Relaxed surfaces of PIn15Ag48 (P-6m2)

Miller indices refer to the conventional cell with roughly a = 11.9 Å, c = 9.6 Å. A slab's termination, or an adsorbate's site, needn't be the most stable one. Unless it was free, the lattice is the bulk crystal's, which may come from another functional.

A (0001) slab (48 Ag, 15 In and 1 P atoms), relaxed in RPBE with the first 32 atoms held:
64
Lattice="12.1733 0 0 -6.0867 10.5424 0 0 0 21.8121" pbc="T T F"
In 6.087 0.001 5.696
In 3.044 5.271 5.696
In 9.129 5.271 5.696
Ag 3.004 -0.001 5.934
Ag 9.17 -0.001 5.934
Ag -1.501 2.602 5.934
Ag 1.501 2.602 5.934
Ag 4.552 2.628 5.923
Ag 7.622 2.628 5.923
Ag 0 5.267 5.936
Ag 6.087 5.286 5.923
Ag -4.584 7.942 5.934
Ag -1.525 7.909 5.936
Ag 1.525 7.909 5.936
Ag 4.584 7.942 5.934
P 0 0 6.226
Ag 1.516 0.875 8.368
Ag 4.535 0.888 8.402
Ag 7.638 0.888 8.402
Ag 10.657 0.875 8.368
In 0 3.519 8.411
Ag 3.037 3.484 8.402
In 6.087 3.514 8.397
Ag 9.136 3.484 8.402
Ag -1.505 6.159 8.412
Ag 1.505 6.159 8.412
Ag 4.588 6.171 8.402
Ag 7.585 6.171 8.402
In -3.039 8.783 8.411
Ag 0 8.766 8.412
In 3.039 8.783 8.411
Ag 6.087 8.792 8.368
In 0 0 10.903
Ag 3.033 0.009 10.87
In 6.087 0.001 10.885
Ag 9.141 0.009 10.87
Ag 1.524 2.622 10.87
Ag 4.563 2.634 10.915
Ag 7.611 2.634 10.915
Ag 10.649 2.622 10.87
Ag 0 5.267 10.926
In 3.044 5.271 10.885
Ag 6.087 5.274 10.915
In 9.129 5.271 10.885
Ag -1.525 7.909 10.926
Ag 1.525 7.909 10.926
Ag 4.578 7.912 10.87
Ag 7.595 7.912 10.87
Ag 1.53 0.883 13.377
Ag 4.551 0.876 13.365
Ag 7.622 0.876 13.365
Ag 10.643 0.883 13.377
Ag 3.034 3.504 13.365
Ag 9.139 3.504 13.365
Ag -1.511 6.156 13.392
Ag 1.511 6.156 13.392
Ag 4.569 6.163 13.365
Ag 7.604 6.163 13.365
Ag 0 8.773 13.392
Ag 6.087 8.776 13.377
In 0 3.513 13.634
In -3.045 8.786 13.634
In 3.045 8.786 13.634
In 6.087 3.514 13.659
